Relaxed structures from a DFT study of an ordered monolayer of the amine C10H6F17N (R-NH2 → RNH2*, R = 1H,1H,2H,2H-perfluorodecyl) on bare α-Al2O3(0001)

They can include metastable forms, forms that only their symmetry keeps from distorting, and reference structures, such as a clean host or a free molecule. Many lattices were held, and may come from another functional. Learned potentials proposed many of the starting structures, and made any amorphous part.

A slab (40 Al, 20 C, 34 F, 12 H, 2 N and 60 O atoms), relaxed in rev-vdW-DF2 with the first 25 atoms held:
168
Lattice="-9.881 7.7793 0 -2.6948 -7.7793 0 0 0 42" pbc="T T F"
Al -2.694 -7.779 1
Al -3.592 -3.111 1
Al -8.084 -1.556 1
Al -4.49 1.556 1
Al -8.982 3.112 1
O -5.887 -5.154 1.137
O -3.316 -4.77 1.137
O -7.807 -3.214 1.137
O -5.167 -2.522 1.137
O -2.294 -2.043 1.137
O -9.658 -0.966 1.137
O -6.786 -0.487 1.137
O -4.214 -0.102 1.137
O -1.574 0.59 1.137
O -11.277 1.069 1.137
O -8.705 1.453 1.137
O -6.065 2.146 1.137
O -10.557 3.702 1.137
O -7.684 4.181 1.137
O -9.604 6.121 1.137
Al -1.796 -5.186 2.002
Al -6.287 -3.63 2.002
Al -2.694 -0.518 2.002
Al -7.185 1.038 2.002
Al -8.084 5.705 2.002
Al -4.49 -5.702 2.302
Al -5.392 -1.038 2.303
Al -9.88 0.519 2.304
Al -6.287 3.633 2.306
Al -10.775 5.184 2.304
O -2.918 -6.163 3.309
O -4.891 -4.112 3.291
O -2.085 -3.724 3.311
O -6.574 -2.171 3.3
O -3.803 -1.495 3.299
O -1.292 -0.992 3.298
O -11.06 -0.621 3.292
O -8.294 0.065 3.298
O -5.771 0.555 3.313
O -2.982 0.93 3.298
O -10.274 2.117 3.306
O -7.47 2.484 3.302
O -4.713 3.175 3.301
O -9.201 4.731 3.298
O -6.687 5.225 3.294
Al -3.612 -3.12 4.204
Al -8.093 -1.56 4.202
Al -12.558 -0.01 4.201
Al -4.483 1.569 4.214
Al -8.978 3.119 4.209
Al -1.795 -5.18 4.63
Al -6.296 -3.626 4.639
Al -2.691 -0.521 4.561
Al -7.184 1.035 4.601
Al -8.08 5.701 4.64
O -3.311 -4.549 5.509
O -7.815 -2.996 5.497
O -4.982 -2.627 5.49
O -9.471 -1.067 5.498
O -6.963 -0.563 5.539
O -11.467 0.969 5.503
O -8.682 1.644 5.544
O -5.9 2.017 5.537
O -3.383 2.518 5.496
O -10.375 3.593 5.525
O -7.865 4.068 5.504
O -9.602 6.334 5.495
O -2.466 -2.086 5.568
O -4.16 0.074 5.562
O -1.449 0.46 5.561
Al -4.503 -5.674 6.542
Al -5.399 -1.07 6.533
Al -9.889 0.502 6.514
Al -6.288 3.653 6.533
Al -10.742 5.186 6.555
Al -3.605 -3.124 6.815
Al -8.096 -1.575 6.808
Al -12.553 -0.006 6.804
Al -4.486 1.581 6.832
Al -8.98 3.131 6.818
Al -2.684 -0.513 7.372
O -3.089 -6.252 7.663
O -4.734 -4.209 7.678
O -2.072 -3.526 7.69
O -6.568 -1.987 7.674
O -3.992 -1.59 7.68
O -1.101 -1.105 7.693
O -11.042 -0.423 7.664
O -8.5 -0.049 7.713
O -5.597 0.435 7.699
Al -7.187 1.034 7.66
O -2.967 1.153 7.693
O -10.098 1.999 7.699
O -7.464 2.71 7.706
O -4.898 3.1 7.669
O -9.36 4.649 7.702
O -6.52 5.117 7.688
Al -1.797 -5.183 7.94
Al -6.305 -3.632 8.111
Al -8.071 5.716 8.124
H -5.27 -1.247 9.535
H -10.153 0.754 9.646
H -9.654 7.246 9.927
F -1.973 -5.253 10.044
N -6.24 -3.744 10.08
H -4.17 -3.495 10.077
N -8.049 5.887 10.113
H -6.225 -4.756 10.266
H -9.773 -1.881 10.45
H -7.093 -3.377 10.517
H -8.48 5.033 10.49
C -5.014 -1.59 10.556
C -11.495 -0.697 10.607
C -10.581 0.533 10.645
C -5.02 -3.116 10.665
H -3.985 -1.246 10.744
F -6.601 1.196 10.695
F -1.316 -2.916 11.143
C -11.352 1.742 11.131
F -7.257 -1.188 11.314
H -9.742 0.361 11.344
F -4.47 0.993 11.286
F -9.365 3.035 11.364
C -5.907 -0.924 11.566
C -5.757 0.647 11.619
H -9.178 6.883 11.615
H -4.902 -3.432 11.712
F -2.59 -6.384 11.841
C -10.546 2.752 12.003
F -6.678 3.42 12.089
C -1.408 -3.665 12.28
F -2.726 -3.92 12.541
F -1.739 -0.788 12.538
F -5.678 -1.426 12.839
F -4.63 3.198 12.905
C -6.052 1.285 13.018
C -5.942 2.853 13.092
F -10.253 2.124 13.181
F -9.429 5.25 13.227
F -7.318 0.916 13.39
F -9.172 -2.111 13.546
C -10.746 4.963 13.483
C -1.66 -1.472 13.717
F -5.153 0.798 13.921
F -2.278 1.36 13.98
F -2.923 -1.791 14.124
F -12.387 -0.093 14.335
F -7.786 3.308 14.523
C -6.431 3.456 14.463
F -10.82 4.231 14.625
C -8.762 -2.805 14.656
F -7.409 -2.697 14.771
C -1.026 -0.523 14.794
F -9.521 0.112 15.068
C -1.899 0.736 15.135
F -2.854 -5.395 15.349
F -5.867 2.758 15.489
F -3.01 0.33 15.812
F -8.067 5.556 15.848
C -9.402 -2.134 15.919
F -0.84 -1.227 15.946
C -3.875 -5.971 16.019
C -9.06 -0.618 16.109
F -7.73 -0.422 16.229
F -4.774 -5.012 16.337
F -8.973 -2.798 17.031
F -3.401 -6.522 17.157
F -9.667 -0.186 17.237

A slab (40 Al, 20 C, 34 F, 12 H, 2 N and 60 O atoms), relaxed in rev-vdW-DF2 with the first 25 atoms held:
168
Lattice="-9.881 7.7793 0 -2.6948 -7.7793 0 0 0 42" pbc="T T F"
Al -2.694 -7.779 1
Al -3.592 -3.111 1
Al -8.084 -1.556 1
Al -4.49 1.556 1
Al -8.982 3.112 1
O -5.887 -5.154 1.137
O -3.316 -4.77 1.137
O -7.807 -3.214 1.137
O -5.167 -2.522 1.137
O -2.294 -2.043 1.137
O -9.658 -0.966 1.137
O -6.786 -0.487 1.137
O -4.214 -0.102 1.137
O -1.574 0.59 1.137
O -11.277 1.069 1.137
O -8.705 1.453 1.137
O -6.065 2.146 1.137
O -10.557 3.702 1.137
O -7.684 4.181 1.137
O -9.604 6.121 1.137
Al -1.796 -5.186 2.002
Al -6.287 -3.63 2.002
Al -2.694 -0.518 2.002
Al -7.185 1.038 2.002
Al -8.084 5.705 2.002
Al -4.492 -5.702 2.303
Al -5.393 -1.037 2.304
Al -9.878 0.516 2.304
Al -6.286 3.632 2.306
Al -10.776 5.184 2.303
O -2.919 -6.166 3.314
O -4.886 -4.114 3.295
O -2.088 -3.726 3.309
O -6.573 -2.173 3.298
O -3.804 -1.492 3.296
O -1.294 -0.991 3.299
O -11.062 -0.619 3.297
O -8.294 0.065 3.297
O -5.77 0.557 3.314
O -2.982 0.932 3.3
O -10.278 2.115 3.305
O -7.468 2.484 3.3
O -4.71 3.176 3.3
O -9.205 4.728 3.301
O -6.687 5.226 3.294
Al -3.611 -3.113 4.204
Al -8.089 -1.557 4.201
Al -4.484 1.573 4.217
Al -8.975 3.111 4.204
Al -9.868 7.765 4.21
Al -1.8 -5.185 4.606
Al -6.296 -3.626 4.641
Al -2.696 -0.515 4.561
Al -7.179 1.035 4.615
Al -8.078 5.699 4.641
O -3.301 -4.561 5.526
O -7.815 -2.998 5.498
O -4.979 -2.626 5.484
O -9.47 -1.066 5.498
O -6.962 -0.574 5.526
O -11.472 0.981 5.527
O -8.688 1.647 5.53
O -5.891 2.027 5.537
O -3.382 2.521 5.499
O -10.398 3.581 5.528
O -7.866 4.062 5.5
O -9.603 6.339 5.492
O -2.47 -2.088 5.552
O -4.164 0.081 5.563
O -1.452 0.46 5.573
Al -5.408 -1.06 6.528
Al -9.875 0.491 6.523
Al -6.28 3.655 6.538
Al -10.749 5.193 6.54
Al -4.516 -5.673 6.554
Al -3.62 -3.111 6.811
Al -8.091 -1.577 6.807
Al -12.554 -0.012 6.828
Al -4.493 1.594 6.839
Al -8.967 3.117 6.804
Al -2.685 -0.504 7.374
O -3.092 -6.252 7.693
O -4.742 -4.202 7.671
O -2.084 -3.504 7.687
O -6.566 -1.982 7.676
O -3.996 -1.578 7.665
O -1.108 -1.111 7.691
O -11.037 -0.441 7.671
O -8.489 -0.053 7.713
O -5.602 0.444 7.704
O -2.974 1.157 7.699
O -10.084 1.987 7.69
Al -11.666 2.609 7.707
O -7.46 2.713 7.715
O -4.889 3.113 7.695
O -9.375 4.634 7.657
O -6.526 5.121 7.68
Al -7.19 1.038 7.782
Al -8.093 5.688 8.114
Al -6.296 -3.617 8.155
H -5.158 -1.121 9.532
H -10.867 0.513 9.67
H -4.021 -3.385 9.919
N -6.094 -3.624 10.129
N -8.182 5.576 10.079
H -9.127 -1.071 10.348
H -7.825 4.638 10.31
H -9.175 5.577 10.349
H -6.092 -4.621 10.389
C -4.794 -1.48 10.511
F -11.137 3.137 10.519
H -6.891 -3.198 10.617
C -4.805 -3.008 10.594
H -3.746 -1.151 10.584
C -10.867 0.17 10.72
F -6.161 1.321 10.724
C -10.117 -1.16 10.822
H -11.914 0.046 11.045
F -8.988 1.586 11.077
F -4.07 1.057 11.413
F -6.939 -1.044 11.467
H -4.587 -3.345 11.619
C -5.571 -0.817 11.616
C -10.218 1.217 11.589
F -1.585 -2.299 11.71
C -5.383 0.746 11.689
C -11.074 2.52 11.744
H -9.987 -1.459 11.872
F -2.469 -5.604 12.112
F -6.312 3.542 12.166
F -9.251 3.877 12.434
C -10.533 3.548 12.795
C -1.461 -2.891 12.94
F -5.24 -1.35 12.853
F -9.98 0.726 12.865
F -4.289 3.297 13.037
F -1.969 0.041 13.113
C -5.72 1.387 13.079
C -5.606 2.949 13.179
F -9.52 6.375 13.255
F -2.704 -3.188 13.412
F -6.995 1.036 13.418
F -8.26 -2.073 13.746
C -0.763 -1.851 13.9
F -4.843 0.882 13.997
F -10.517 2.954 14.02
F -4.561 -5.338 14.334
C -1.634 -0.601 14.275
C -6.138 3.527 14.55
F -7.499 3.602 14.479
F -12.275 0.755 14.721
C -8.27 -2.826 14.886
F -2.772 -1.02 14.897
F -10.277 5.308 15.054
C -0.916 0.416 15.232
F -6.988 -2.96 15.336
F -10.217 -1.539 15.356
C -4.389 -6.028 15.484
F -5.8 2.689 15.568
F -7.793 -0.083 15.768
C -9.118 -2.067 15.967
F -2.901 1.512 16.039
F -3.661 -5.269 16.333
F -0.736 -0.18 16.446
C -8.368 -0.898 16.681
F -6.83 4.833 16.929
F -9.262 -0.184 17.401
F -7.418 -1.367 17.515
